Relaxed crystal structures

BaMn(TeO3)2 (R-3), relaxed in r2SCAN+U:
{"group": "R-3", "cell": {"a": 5.852, "c": 17.173}, "sites": [["Mn", "3a", 0, 0, 0], ["Ba", "3b", 0, 0, 0.5], ["Te", "6c", 0, 0, 0.2236], ["O", "18f", 0.351, 0.2934, 0.0685]]}

MnTeO3 (R-3), relaxed in r2SCAN+U:
{"group": "R-3", "cell": {"a": 5.258, "c": 20.384}, "sites": [["Mn", "6c", 0, 0, 0.3336], ["Te", "6c", 0, 0, 0.1009], ["O", "18f", 0.3192, 0.0006, 0.0596]]}
